Relaxed point defects in GeZnIn2N4 (Pmn21)

Each is one defect in a periodic cell, named by the atoms that it adds and removes. Nearby atoms may have rearranged, and its site needn't be the most stable one. Unless it was free, the lattice is the bulk crystal's, which may come from another functional.

Ge in place of one N atom (Ge9In16N31Zn8, charge +5), loosely relaxed in r2SCAN+rVV10:
64
Lattice="6.7227 5.7975 -5.4442 6.7227 -5.7975 -5.4442 -6.7227 5.7975 -5.4442" pbc="T T T"
Ge 6.725 5.322 -14.485
N 5.148 4.083 -14.184
N 8.303 4.083 -14.184
Ge 3.441 4.884 -13.612
Zn 6.714 3.654 -12.663
N 3.387 4.922 -11.764
N 1.621 1.94 -11.511
N 5.201 1.987 -11.546
N 8.255 1.98 -11.539
N 1.591 7.649 -11.464
N 6.723 4.972 -11.236
In 1.755 9.691 -11.037
Zn 3.388 0.989 -10.927
Ge 6.725 1.033 -10.927
Zn 10.059 0.989 -10.927
In 1.661 4.034 -10.936
Zn 3.385 6.752 -10.94
In 4.892 3.958 -10.686
In 8.554 3.957 -10.692
N 6.724 0.956 -9.065
N 0.002 6.725 -9.063
N 3.271 0.803 -8.908
N 10.178 0.801 -8.907
N 3.369 6.537 -8.92
N 4.851 -1.772 -8.758
N 8.599 -1.774 -8.755
N -1.757 3.965 -8.774
N 1.762 3.965 -8.776
N 4.929 3.951 -8.553
N 8.521 3.951 -8.558
Zn 6.726 4.857 -8.488
In -1.714 7.607 -8.265
In 1.715 7.61 -8.257
Ge 3.286 -0.913 -8.169
Zn 6.727 -0.882 -8.217
In 5.017 1.817 -8.165
In 8.432 1.819 -8.169
Zn 0.002 4.904 -8.196
In -1.68 1.941 -8.12
In 1.684 1.943 -8.119
Ge -3.314 4.844 -8.133
Ge 3.317 4.846 -8.132
N 3.339 -0.876 -6.322
N -3.318 4.961 -6.283
N 3.322 4.959 -6.282
N 6.724 -0.696 -6.218
N 0.002 5.115 -6.19
N 5.105 -3.858 -6.065
N -1.557 1.881 -5.991
N 1.557 1.882 -5.99
N 5.134 1.851 -6.016
Ge 6.724 -4.626 -5.933
In 4.974 3.894 -5.596
In 5.065 -1.764 -5.49
Zn 3.338 0.954 -5.496
Ge 6.725 1.005 -5.475
In -1.633 3.987 -5.452
N 6.726 5.178 -5.515
Ge 0 0.998 -5.403
In 1.637 3.989 -5.449
N 3.354 0.737 -3.478
N 0 1 -3.503
In -1.76 1.967 -2.833
In 1.762 1.965 -2.833

Ge in place of one N atom (Ge9In16N31Zn8, charge +7), loosely relaxed in r2SCAN+rVV10:
64
Lattice="6.7227 5.7975 -5.4442 6.7227 -5.7975 -5.4442 -6.7227 5.7975 -5.4442" pbc="T T T"
N 8.48 3.924 -14.184
N 4.93 3.953 -14.158
Zn 6.722 4.799 -13.656
Ge 3.497 4.811 -13.386
N 6.689 5.034 -11.636
N 5.103 1.886 -11.492
N 3.433 4.927 -11.547
N 1.559 1.739 -11.384
N 8.333 1.83 -11.417
N 1.539 7.657 -11.43
In 1.595 3.882 -11.17
Zn 3.464 0.784 -11.023
Ge 6.658 1.107 -10.958
In 8.388 3.93 -10.879
In 1.588 9.731 -10.878
Zn 10.157 1.284 -10.78
In 5.062 3.89 -10.761
Zn 2.931 6.559 -10.657
In 8.473 -0.661 -10.023
N -0.064 0.784 -9.116
N 6.821 0.811 -9.095
N 3.521 0.628 -8.975
N -0.025 6.809 -9.011
In 1.777 1.678 -8.912
N 4.914 -1.948 -8.751
N 10.07 0.717 -8.795
N -1.889 3.887 -8.783
N 8.425 3.939 -8.749
N 3.284 6.439 -8.729
N 1.608 3.826 -8.638
N 4.879 3.862 -8.644
Zn -0.317 5.005 -8.485
N 8.525 -1.835 -8.299
Ge 3.332 -1.049 -8.201
In -1.574 1.879 -8.227
Zn 6.675 4.8 -8.162
In -1.751 7.705 -8.19
In 5.07 1.784 -8.145
In 8.397 1.926 -8.096
Ge 3.306 4.694 -8.144
In 1.659 7.692 -8.124
Zn 6.518 -0.953 -8.036
Ge 1.12 3.664 -6.784
N -0.223 2.362 -6.374
N 3.313 -0.926 -6.341
N 2.884 4.275 -6.275
N -3.368 4.735 -6.323
N 6.564 4.942 -6.184
N 5.118 -3.976 -6.085
N 6.64 -0.729 -6.062
N 0.051 5.093 -6.15
N 5.143 1.835 -6.024
Ge 6.617 -4.941 -5.529
In 4.999 -1.923 -5.498
Zn 3.676 0.721 -5.372
Ge 0.031 0.827 -5.381
Ge 6.693 1.016 -5.422
In 4.892 3.852 -5.419
In -1.64 3.962 -5.415
N -0.007 0.872 -3.588
N 3.334 0.706 -3.436
In -1.744 1.801 -2.766
Ge 3.279 -1.034 -2.735
In 1.7 1.839 -2.727

Ge in place of one N atom (Ge9In16N31Zn8, charge -1), loosely relaxed in r2SCAN+rVV10:
64
Lattice="6.7227 5.7975 -5.4442 6.7227 -5.7975 -5.4442 -6.7227 5.7975 -5.4442" pbc="T T T"
N 4.915 3.961 -14.197
N 8.5 3.951 -14.142
Ge 3.373 4.85 -13.578
Zn 6.707 4.883 -13.608
N 3.373 4.9 -11.725
N 6.616 4.955 -11.578
N 1.566 1.801 -11.539
N 1.605 7.643 -11.464
N 5.085 1.872 -11.448
N 8.271 1.905 -11.402
Zn 3.353 0.866 -10.979
In 1.661 3.9 -11.031
Zn 10.089 1.008 -10.875
Ge 6.667 1.061 -10.866
In 8.383 4.005 -10.886
Zn 3.308 6.722 -10.867
Ge 0.065 6.783 -10.865
In 4.976 3.891 -10.816
In 1.66 9.696 -10.85
N -0.015 0.884 -9.093
N 3.4 0.694 -8.971
N 6.701 0.962 -9.004
N 0.015 6.75 -9.003
N 10.091 0.772 -8.86
N 1.775 4.023 -8.882
N 3.333 6.578 -8.858
N 4.956 -1.856 -8.747
N -1.754 3.917 -8.697
N 4.89 3.922 -8.674
N 8.515 3.959 -8.732
N 8.479 -1.774 -8.605
In 1.707 1.911 -8.419
Ge 3.377 -0.987 -8.179
In 8.412 1.888 -8.173
Ge 3.318 4.845 -8.172
Zn 0.031 4.884 -8.183
Zn 6.675 -0.885 -8.15
In -1.649 1.841 -8.14
In 4.973 1.842 -8.126
Ge -3.34 4.771 -8.117
Zn 6.7 4.819 -8.137
In -1.67 7.705 -8.146
In 1.687 7.685 -8.105
N 3.43 -1.032 -6.31
N -3.36 4.788 -6.267
N 3.375 5.011 -6.315
N -0.062 5.171 -6.172
N 6.699 -0.731 -6.132
N 6.706 4.977 -6.133
N 5.156 -3.956 -6.013
N -1.694 1.811 -5.988
Ge 1.812 1.862 -5.964
N 5.249 1.851 -6
Ge 6.712 -4.87 -5.506
In -1.62 3.895 -5.454
In 4.976 3.913 -5.464
In 5.105 -1.927 -5.399
Ge -0.159 0.887 -5.394
Zn 3.691 0.741 -5.34
In 1.642 4.223 -5.341
N -0.088 0.845 -3.504
N 3.435 0.7 -3.326
In 1.685 1.859 -2.871
In -1.724 1.884 -2.702

Ge in place of one N atom (Ge9In16N31Zn8, charge +2, atomic moments summing to 2.1 μB), loosely relaxed in r2SCAN+rVV10:
64
Lattice="6.7227 5.7975 -5.4442 6.7227 -5.7975 -5.4442 -6.7227 5.7975 -5.4442" pbc="T T T"
N 4.917 3.968 -14.19
N 8.481 3.972 -14.151
Ge 3.374 4.851 -13.593
Zn 6.696 4.885 -13.624
N 3.363 4.913 -11.738
N 6.637 4.991 -11.59
N 5.095 1.862 -11.469
N 1.582 7.668 -11.469
N 1.544 1.848 -11.446
N 8.266 1.876 -11.444
Zn 3.366 0.889 -10.976
In 1.633 3.972 -11.01
Ge 6.67 1.045 -10.884
Zn 10.065 0.998 -10.891
In 4.966 3.879 -10.852
In 8.365 3.947 -10.883
Zn 3.275 6.73 -10.881
Ge 0.043 6.796 -10.873
In 1.645 9.726 -10.863
N -0.055 0.902 -9.07
N 6.704 0.946 -9.027
N -0.011 6.744 -9.017
N 3.405 0.725 -8.935
N 10.06 0.763 -8.879
N 3.332 6.574 -8.877
N 1.752 4.032 -8.829
N 4.925 -1.835 -8.734
N -1.793 3.949 -8.719
N 4.9 3.951 -8.713
N 8.483 3.963 -8.74
N 8.473 -1.812 -8.642
In 1.709 1.928 -8.627
Ge 3.345 -0.974 -8.174
Zn 6.652 -0.877 -8.159
In -1.709 1.875 -8.176
In 5.016 1.877 -8.154
In 8.396 1.891 -8.178
Ge 3.332 4.85 -8.185
Zn 6.701 4.829 -8.154
Zn -0.02 4.897 -8.187
In -1.683 7.713 -8.163
Ge -3.382 4.79 -8.145
In 1.667 7.694 -8.148
N 3.368 -0.958 -6.298
N -3.389 4.842 -6.294
N 3.369 4.959 -6.321
N 6.667 -0.713 -6.151
N 6.7 5.021 -6.156
N -0.066 5.119 -6.168
N 5.109 -3.948 -6.023
Ge 1.804 1.833 -6.039
N -1.695 1.857 -6.009
N 5.211 1.878 -6.015
Ge 6.667 -4.849 -5.495
In 5.07 -1.914 -5.42
Ge -0.287 0.851 -5.359
In -1.686 3.942 -5.438
In 5.013 3.94 -5.449
Zn 3.769 0.722 -5.314
In 1.654 4.303 -5.31
N -0.075 0.895 -3.521
N 3.37 0.741 -3.372
In -1.756 1.911 -2.707
In 1.668 1.87 -2.742

Ge in place of one N atom (Ge9In16N31Zn8, charge +4, atomic moments summing to 0.7 μB), loosely relaxed in r2SCAN+rVV10:
64
Lattice="6.7227 5.7975 -5.4442 6.7227 -5.7975 -5.4442 -6.7227 5.7975 -5.4442" pbc="T T T"
Ge 6.732 5.18 -14.309
N 5.077 3.986 -14.175
N 8.381 3.988 -14.183
Ge 3.428 4.865 -13.625
Zn 6.703 3.436 -12.542
N 3.375 4.95 -11.776
N 5.225 1.996 -11.563
N 8.227 1.991 -11.559
N 1.627 1.969 -11.52
N 1.591 7.686 -11.46
N 6.722 4.951 -11.28
Zn 3.405 6.786 -10.963
In 1.728 9.742 -11.017
Zn 3.374 1.008 -10.935
Ge 6.725 1.011 -10.912
Zn 10.073 1.008 -10.934
In 1.661 4.056 -10.937
N 0.003 11.032 -10.806
In 4.871 3.985 -10.694
In 8.572 3.983 -10.706
N 6.724 0.968 -9.053
N 0.003 6.733 -9.065
N 3.263 0.795 -8.915
N 10.19 0.793 -8.914
N 3.421 6.533 -8.939
N 4.876 -1.784 -8.773
N 8.579 -1.784 -8.77
N -1.774 3.995 -8.778
N 1.779 3.994 -8.777
N 4.936 3.947 -8.566
N 8.513 3.944 -8.574
Zn 6.726 4.868 -8.507
In -1.757 7.583 -8.302
In 1.757 7.592 -8.295
Ge 3.304 -0.932 -8.184
Zn 6.725 -0.884 -8.23
In 4.999 1.82 -8.159
In 8.452 1.819 -8.163
In -1.597 1.932 -8.215
In 1.602 1.931 -8.214
Zn 0.003 4.907 -8.198
Ge -3.331 4.847 -8.142
Ge 3.332 4.85 -8.137
N 3.351 -0.848 -6.335
N -3.323 4.974 -6.292
N 3.328 4.972 -6.287
N 6.724 -0.668 -6.226
N 0.002 5.102 -6.185
N 5.098 -3.829 -6.077
N -1.548 1.879 -6.064
N 1.549 1.879 -6.063
N 5.134 1.889 -6.012
In 5.001 3.945 -5.57
Ge 6.723 -4.503 -5.548
In 5.064 -1.742 -5.493
Ge 0.001 0.992 -5.459
Zn 3.318 0.987 -5.52
Ge 6.725 1.031 -5.479
In -1.645 3.962 -5.474
In 1.649 3.962 -5.471
N 0 0.985 -3.576
N 3.299 0.734 -3.497
In -1.703 1.95 -2.795
In 1.703 1.95 -2.793

Ge in place of one N atom (Ge9In16N31Zn8, charge +6, atomic moments summing to 0.6 μB), loosely relaxed in r2SCAN+rVV10:
64
Lattice="6.7227 5.7975 -5.4442 6.7227 -5.7975 -5.4442 -6.7227 5.7975 -5.4442" pbc="T T T"
N 4.937 3.941 -14.154
N 8.481 3.936 -14.192
Zn 6.718 4.811 -13.652
Ge 3.492 4.797 -13.391
N 3.439 4.915 -11.551
N 6.697 5.015 -11.628
N 5.106 1.852 -11.508
N 1.522 7.653 -11.45
N 1.561 1.76 -11.377
N 8.324 1.839 -11.438
In 1.6 3.895 -11.1
Zn 3.439 0.801 -11.005
Ge 6.669 1.076 -10.984
Zn 10.146 1.112 -10.901
In 8.395 3.921 -10.881
In 1.602 9.728 -10.888
In 5.07 3.86 -10.779
Zn 2.966 6.589 -10.711
In 8.425 -0.701 -10.006
N -0.08 0.804 -9.109
N 6.805 0.809 -9.106
N 3.508 0.645 -8.962
N -0.021 6.774 -9.005
N 4.914 -1.924 -8.76
N 10.043 0.68 -8.83
In 1.758 1.687 -8.835
N -1.871 3.904 -8.771
N 3.305 6.488 -8.787
N 4.889 3.879 -8.659
N 8.44 3.936 -8.75
N 1.656 3.852 -8.604
Zn -0.247 4.968 -8.364
N 8.521 -1.852 -8.287
Ge 3.336 -1.041 -8.199
In -1.641 1.867 -8.229
Ge 3.332 4.757 -8.154
Zn 6.686 4.804 -8.165
In -1.749 7.686 -8.21
In 5.07 1.801 -8.146
In 8.397 1.915 -8.125
In 1.659 7.698 -8.143
Zn 6.508 -0.952 -8.016
Ge 1.245 3.51 -6.68
N -0.461 2.32 -6.376
N 3.319 -0.927 -6.34
N 3.021 4.577 -6.266
N -3.37 4.762 -6.326
N 0.09 5.037 -6.168
N 6.601 4.957 -6.185
N 5.118 -3.979 -6.083
N 6.636 -0.737 -6.056
N 5.135 1.851 -6.017
Ge 6.632 -4.926 -5.522
In 4.991 -1.931 -5.468
Zn 3.637 0.745 -5.392
Ge -0.077 0.822 -5.389
Ge 6.683 1.005 -5.414
In -1.649 3.948 -5.436
In 4.912 3.891 -5.425
N -0.014 0.868 -3.592
N 3.323 0.711 -3.447
In -1.728 1.831 -2.765
Ge 3.293 -1.027 -2.739
In 1.689 1.828 -2.72

Ge in place of one Zn atom (Ge9In16N32Zn7, charge +2), loosely relaxed in r2SCAN+rVV10:
64
Lattice="6.7227 5.7975 -5.4442 6.7227 -5.7975 -5.4442 -6.7227 5.7975 -5.4442" pbc="T T T"
N 4.946 3.961 -14.193
N 8.497 3.961 -14.193
Ge 3.366 4.825 -13.612
Zn 6.721 4.878 -13.616
N 3.359 4.869 -11.743
N 6.721 5.042 -11.589
N 5.139 1.85 -11.467
N 8.304 1.85 -11.466
N 1.585 1.835 -11.449
N 1.566 7.636 -11.424
Zn 3.366 0.92 -10.888
Zn 10.077 0.921 -10.888
Ge 6.722 1.02 -10.914
In 1.669 3.906 -10.937
In 5.049 3.93 -10.883
In 8.394 3.93 -10.883
Zn 3.36 6.711 -10.903
In 1.666 9.731 -10.907
N 6.721 0.904 -9.056
N -0.002 0.919 -9.027
N -0.001 6.624 -8.967
N 3.356 0.763 -8.862
N 10.087 0.763 -8.862
N 3.344 6.552 -8.874
N 4.941 -1.845 -8.727
N 8.502 -1.845 -8.727
N 4.875 3.932 -8.726
N 8.568 3.932 -8.727
N -1.637 4.017 -8.704
N 1.634 4.016 -8.705
Ge 3.354 -0.973 -8.168
Zn 6.722 -0.925 -8.178
In -1.679 1.849 -8.16
In 1.676 1.849 -8.16
In 5.036 1.856 -8.154
In 8.406 1.856 -8.154
Ge -0.001 4.904 -8.173
Zn 6.721 4.871 -8.184
In -1.721 7.715 -8.167
In 1.718 7.715 -8.167
Ge -3.345 4.851 -8.144
Ge 3.342 4.851 -8.144
N 3.361 -0.928 -6.299
N -3.337 4.871 -6.291
N 3.335 4.871 -6.291
N -0.002 5.058 -6.269
N 6.722 5.048 -6.167
N 6.721 -0.761 -6.145
N 5.135 -3.962 -6.004
N -1.577 1.847 -6.011
N 1.574 1.847 -6.012
N 5.154 1.839 -5.98
In 5.051 -1.891 -5.493
Zn 3.359 0.914 -5.458
Ge 6.721 0.955 -5.456
In 5.054 3.934 -5.462
Ge 6.721 -4.828 -5.447
Ge -0.001 0.969 -5.443
In -1.682 3.903 -5.421
In 1.679 3.903 -5.421
N -0.001 0.91 -3.579
N 3.376 0.754 -3.43
In -1.688 1.862 -2.724
In 1.685 1.862 -2.724

Ge in place of one In atom (Ge9In15N32Zn8, charge +1), relaxed in r2SCAN+rVV10:
64
Lattice="6.7227 5.7975 -5.4442 6.7227 -5.7975 -5.4442 -6.7227 5.7975 -5.4442" pbc="T T T"
N 8.484 3.948 -14.206
N 4.97 3.966 -14.182
Zn 6.742 4.898 -13.632
N 3.352 4.85 -11.759
N 6.721 5.036 -11.613
N 5.136 1.827 -11.458
N 8.303 1.837 -11.457
N 1.601 1.854 -11.49
N 1.582 7.632 -11.472
Zn 3.346 0.94 -10.893
Zn 10.091 0.904 -10.913
Ge 0.046 1.007 -10.894
Ge 6.722 0.962 -10.899
In 1.671 3.903 -10.886
In 5.055 3.911 -10.912
In 8.38 3.912 -10.88
Zn 3.354 6.696 -10.914
In 1.676 9.708 -10.926
N 6.699 0.915 -9.029
N 0.164 1.063 -8.971
N 0.014 6.682 -9.029
N 10.113 0.75 -8.881
N 3.338 6.487 -8.878
N 8.514 -1.851 -8.789
N 3.19 0.864 -8.784
N -1.796 3.954 -8.756
N 4.887 -1.805 -8.739
N 1.815 3.726 -8.691
N 4.97 3.951 -8.748
N 8.497 3.957 -8.723
Ge 3.298 -0.957 -8.159
Ge 10.091 -0.985 -8.187
Zn 6.725 -0.93 -8.186
In -1.677 1.892 -8.181
Ge 1.686 1.873 -8.19
In 5.019 1.883 -8.177
In 8.415 1.864 -8.19
Zn -0.026 4.846 -8.178
Ge 3.384 4.762 -8.16
Zn 6.731 4.919 -8.188
In -1.68 7.666 -8.185
In 1.69 7.663 -8.175
N 3.34 -0.93 -6.303
N 1.555 1.833 -6.271
N -3.361 4.899 -6.308
N 3.372 4.851 -6.307
N 6.733 -0.769 -6.152
N 0.004 5.03 -6.162
N 6.732 5.074 -6.131
N 5.168 -3.959 -6.013
N -1.598 1.85 -6.029
N 5.153 1.841 -6.023
In 5.043 -1.876 -5.47
Zn 3.371 0.916 -5.496
Ge -0.015 0.974 -5.52
Ge 6.73 0.964 -5.456
In -1.681 3.929 -5.456
In 1.674 3.894 -5.5
In 5.073 3.919 -5.452
N 0.016 0.975 -3.649
N 3.359 0.765 -3.468
In -1.706 1.872 -2.753
Ge 3.357 -0.961 -2.737
In 1.701 1.886 -2.74

In in place of one N atom (Ge8In17N31Zn8, charge +2), loosely relaxed in r2SCAN+rVV10:
64
Lattice="6.7227 5.7975 -5.4442 6.7227 -5.7975 -5.4442 -6.7227 5.7975 -5.4442" pbc="T T T"
N 4.915 3.986 -14.182
N 8.506 3.993 -14.2
Zn 6.715 4.867 -13.61
Ge 3.381 4.849 -13.544
N 3.349 4.91 -11.687
N 6.703 5.012 -11.588
N 1.612 7.697 -11.512
N 1.59 1.768 -11.379
N 5.101 1.975 -11.398
N 8.387 2.029 -11.382
In 1.709 3.842 -11.009
Zn 3.424 0.899 -10.857
Ge 6.752 1.199 -10.926
In 1.724 9.757 -10.906
Ge -0.007 0.938 -10.821
Zn 10.033 0.902 -10.846
In 5.028 4.015 -10.8
In 8.41 4.066 -10.803
Zn 3.293 6.719 -10.846
Zn -0.151 4.957 -9.311
N 6.726 0.923 -9.059
N -0.001 6.913 -9.092
N -0.013 0.923 -8.97
N 3.357 0.772 -8.857
N 10.079 0.751 -8.84
N -1.775 3.919 -8.799
N 3.291 6.551 -8.814
N 1.652 3.993 -8.678
N 4.874 3.991 -8.65
N 8.533 4.008 -8.654
N 4.935 -1.875 -8.608
N 8.502 -1.9 -8.496
Ge 3.336 -0.947 -8.158
In 5.019 1.893 -8.203
In 8.428 1.909 -8.214
Zn 6.706 -0.899 -8.135
In -1.696 1.86 -8.12
In 1.68 1.857 -8.134
Ge -3.296 4.824 -8.124
Ge 3.285 4.835 -8.111
Zn 6.71 4.873 -8.12
In -1.694 7.748 -8.113
In 1.69 7.765 -8.108
In 0.3 4.899 -6.907
N 3.362 -0.882 -6.304
N -3.204 4.845 -6.247
N 3.162 4.834 -6.225
N 5.111 1.914 -6.06
N 6.722 5.026 -6.109
N 5.127 -4.07 -6.009
N 6.689 -0.72 -5.99
N -1.625 1.723 -5.971
N 1.635 1.66 -5.988
In 4.936 -2.022 -5.621
Ge 6.725 1.155 -5.529
Ge -0.009 0.919 -5.433
Zn 3.457 0.889 -5.409
In 5.006 3.973 -5.446
In -1.62 3.743 -5.29
In 1.758 3.577 -5.127
N 0.005 0.901 -3.563
N 3.42 0.752 -3.378
In -1.702 1.788 -2.713
In 1.698 1.74 -2.623

In in place of one N atom (Ge8In17N31Zn8, charge +4), loosely relaxed in r2SCAN+rVV10:
64
Lattice="6.7227 5.7975 -5.4442 6.7227 -5.7975 -5.4442 -6.7227 5.7975 -5.4442" pbc="T T T"
N 4.959 3.939 -14.156
N 8.491 3.952 -14.192
Zn 6.732 4.844 -13.624
Ge 3.467 4.774 -13.431
N 3.419 4.906 -11.602
N 6.739 5.071 -11.616
N 8.275 1.833 -11.462
N 5.091 1.899 -11.51
N 1.539 1.803 -11.367
N 1.567 7.642 -11.435
Zn 3.441 0.842 -11.008
Zn 10.138 1.038 -11.005
Ge 6.618 1.055 -10.979
In 1.64 3.958 -11.016
In 8.384 3.931 -10.891
In 1.634 9.726 -10.9
In 5.089 3.936 -10.815
Zn 3.298 6.746 -10.835
Ge 0.007 6.784 -10.848
In 8.401 -0.672 -10.077
N -0.123 0.846 -9.088
N 6.776 0.843 -9.091
N 3.503 0.661 -8.951
N -0.011 6.707 -8.993
N 9.988 0.641 -8.905
In 1.746 1.708 -8.918
N 8.481 3.934 -8.751
N 3.325 6.51 -8.822
N 4.922 -1.892 -8.747
N -1.81 3.909 -8.731
N 1.746 3.866 -8.703
N 4.926 3.913 -8.681
N 8.52 -1.87 -8.384
Ge 3.353 -1.029 -8.184
In -1.748 1.84 -8.194
In 5.069 1.839 -8.15
Ge 3.347 4.789 -8.172
Zn 6.715 4.845 -8.191
Zn -0.07 4.873 -8.224
In -1.716 7.673 -8.219
In 1.671 7.685 -8.181
In 8.392 1.904 -8.123
Zn 6.535 -0.946 -8.031
In 1.545 3.064 -6.446
N 3.345 -0.939 -6.32
N 3.172 4.69 -6.265
N -3.379 4.829 -6.331
N 6.653 4.989 -6.191
N 5.11 -3.955 -6.091
N 6.656 -0.738 -6.078
N 0.052 5.004 -6.123
N -1.669 1.846 -6.034
N 5.165 1.856 -6.008
Ge 6.616 -4.894 -5.518
In 5.025 -1.92 -5.43
Zn 3.636 0.756 -5.398
Ge -0.152 0.951 -5.447
In -1.691 3.923 -5.446
In 4.986 3.913 -5.423
N 0 0.909 -3.611
N 3.339 0.722 -3.449
In -1.711 1.851 -2.79
Ge 3.335 -1.016 -2.739
In 1.684 1.823 -2.709

In in place of one N atom (Ge8In17N31Zn8, charge -2), relaxed in r2SCAN+rVV10:
64
Lattice="6.7227 5.7975 -5.4442 6.7227 -5.7975 -5.4442 -6.7227 5.7975 -5.4442" pbc="T T T"
N 4.906 3.968 -14.208
N 8.497 3.944 -14.14
Ge 3.381 4.867 -13.567
Zn 6.701 4.875 -13.612
N 3.381 4.911 -11.718
N 1.563 1.771 -11.576
N 6.578 4.916 -11.586
N 5.047 1.899 -11.451
N 1.624 7.637 -11.475
N 8.257 1.942 -11.377
In 1.659 3.887 -11.106
Zn 3.356 0.835 -11.023
Zn 10.092 1.048 -10.869
Ge 6.634 1.113 -10.862
In 8.382 4.056 -10.884
Zn 3.296 6.718 -10.853
Ge 0.101 6.78 -10.854
In 4.949 3.893 -10.782
In 1.657 9.68 -10.844
N -0.019 0.86 -9.126
N 3.412 0.66 -9.022
N 6.676 0.989 -9
N 0.024 6.762 -8.994
N 10.096 0.786 -8.861
N 1.769 4.048 -8.949
N 3.316 6.589 -8.854
N 4.966 -1.865 -8.761
N -1.739 3.899 -8.692
N 8.521 3.958 -8.73
N 4.867 3.917 -8.647
N 8.461 -1.732 -8.529
In 1.714 1.916 -8.514
Ge 3.384 -1.002 -8.196
In 8.406 1.889 -8.18
Zn 0.047 4.884 -8.191
Ge 3.292 4.853 -8.173
Zn 6.643 -0.861 -8.142
In -1.622 1.827 -8.127
In 4.923 1.833 -8.099
Ge -3.326 4.745 -8.101
Zn 6.694 4.798 -8.126
In -1.669 7.719 -8.146
In 1.685 7.69 -8.073
N 3.461 -1.076 -6.327
N -3.346 4.741 -6.256
N 3.365 5.075 -6.322
N -0.092 5.249 -6.199
N 6.689 -0.727 -6.126
N 6.689 4.934 -6.128
N 5.164 -3.964 -6.027
N -1.736 1.791 -5.985
N 5.307 1.847 -5.996
In 1.898 1.93 -5.975
Ge 6.706 -4.903 -5.538
In -1.566 3.872 -5.468
In 4.917 3.892 -5.478
In 5.128 -1.955 -5.388
Ge -0.181 0.866 -5.406
Zn 3.808 0.669 -5.314
In 1.603 4.335 -5.291
N -0.111 0.809 -3.495
N 3.465 0.671 -3.303
In 1.687 1.86 -2.946
In -1.726 1.879 -2.714

In in place of one N atom (Ge8In17N31Zn8, charge +3, atomic moments summing to 0.7 μB), loosely relaxed in r2SCAN+rVV10:
64
Lattice="6.7227 5.7975 -5.4442 6.7227 -5.7975 -5.4442 -6.7227 5.7975 -5.4442" pbc="T T T"
N 8.487 3.947 -14.183
N 4.956 3.95 -14.16
Zn 6.726 4.86 -13.607
Ge 3.431 4.781 -13.487
N 3.384 4.922 -11.655
N 6.735 5.12 -11.598
N 5.049 1.974 -11.508
N 1.537 1.815 -11.399
N 8.252 1.86 -11.449
N 1.574 7.648 -11.444
Zn 3.404 0.87 -11.027
Zn 10.122 1.039 -10.969
Ge 6.566 1.115 -10.964
In 1.648 3.95 -10.986
In 8.378 3.96 -10.896
Ge 0.03 6.775 -10.85
In 1.653 9.726 -10.893
In 5.067 4.006 -10.822
Zn 3.291 6.746 -10.835
N -0.104 0.863 -9.079
N 6.748 0.864 -9.083
N 3.499 0.635 -9
N -0.021 6.695 -8.997
N 9.978 0.653 -8.927
N 4.928 -1.906 -8.759
In 1.756 1.735 -8.805
N 1.726 3.897 -8.755
N 8.476 3.934 -8.752
N 3.303 6.505 -8.811
N -1.806 3.908 -8.728
N 4.897 3.914 -8.683
N 8.516 -1.882 -8.493
Ge 3.363 -1.036 -8.198
In -1.752 1.835 -8.184
In 5.033 1.836 -8.156
Zn -0.024 4.847 -8.17
Ge 3.303 4.773 -8.169
Zn 6.697 4.825 -8.179
In -1.719 7.677 -8.218
In 1.65 7.679 -8.165
Zn 6.552 -0.948 -8.058
In 8.38 1.894 -8.141
N 3.372 -0.968 -6.33
N 3.189 4.67 -6.261
N -3.379 4.84 -6.338
In 1.962 2.683 -6.229
N 6.677 4.999 -6.178
N -0.04 5.131 -6.153
N 5.106 -3.97 -6.067
N 6.671 -0.741 -6.104
N -1.702 1.853 -6.025
N 5.205 1.861 -6.011
Ge 6.64 -4.881 -5.505
In -1.67 3.933 -5.469
In 5.051 -1.929 -5.42
Zn 3.681 0.727 -5.414
Ge -0.143 1.021 -5.411
In 5.025 3.923 -5.419
In 1.592 5.062 -4.78
N -0.04 0.879 -3.562
N 3.336 0.722 -3.459
In -1.736 1.845 -2.766
Ge 3.335 -1.02 -2.743
In 1.66 1.814 -2.718

In in place of one N atom (Ge8In17N31Zn8, charge +1, atomic moments summing to 0.7 μB), loosely relaxed in r2SCAN+rVV10:
64
Lattice="6.7227 5.7975 -5.4442 6.7227 -5.7975 -5.4442 -6.7227 5.7975 -5.4442" pbc="T T T"
N 4.919 3.978 -14.172
N 8.505 3.988 -14.201
Zn 6.717 4.869 -13.613
Ge 3.388 4.847 -13.539
N 3.361 4.906 -11.685
N 6.71 5.019 -11.591
N 1.619 7.688 -11.508
N 1.594 1.761 -11.395
N 5.129 1.965 -11.378
N 8.401 2.037 -11.367
In 1.72 3.838 -10.994
Zn 3.431 0.899 -10.865
Zn 10.043 0.898 -10.85
Ge 6.783 1.166 -10.88
In 1.723 9.748 -10.905
Ge 0 0.936 -10.825
In 5.04 4.008 -10.8
In 8.414 4.068 -10.8
Zn 3.293 6.71 -10.84
Zn -0.181 4.933 -9.274
N -0.001 6.922 -9.106
N -0.009 0.926 -8.972
N 6.731 0.944 -9.002
N 3.356 0.776 -8.867
N -1.87 3.879 -8.897
N 10.086 0.745 -8.842
N 3.293 6.553 -8.81
N 1.715 3.967 -8.735
N 4.898 4.003 -8.652
N 4.934 -1.869 -8.604
N 8.502 4.018 -8.65
N 8.506 -1.896 -8.483
Ge 3.331 -0.94 -8.164
In 5.013 1.906 -8.198
In 8.444 1.919 -8.206
Zn 6.71 -0.89 -8.116
In -1.694 1.878 -8.128
In 1.683 1.875 -8.132
Ge -3.31 4.815 -8.142
Ge 3.293 4.827 -8.12
Zn 6.704 4.876 -8.111
In -1.68 7.734 -8.098
In 1.681 7.755 -8.098
In 0.23 4.92 -6.899
N 3.352 -0.864 -6.316
N -3.21 4.837 -6.259
N 3.179 4.83 -6.231
N 5.11 1.909 -6.057
N 6.722 5.019 -6.097
N 5.138 -4.078 -6.025
N 6.69 -0.73 -5.971
N -1.628 1.716 -5.974
N 1.634 1.688 -5.981
In 4.922 -2.025 -5.65
Ge 6.725 1.148 -5.528
Ge -0.004 0.927 -5.439
Zn 3.45 0.901 -5.408
In 5.003 3.962 -5.436
In -1.617 3.739 -5.29
In 1.708 3.633 -5.127
N 0.009 0.905 -3.569
N 3.421 0.754 -3.376
In -1.7 1.788 -2.723
In 1.702 1.749 -2.635
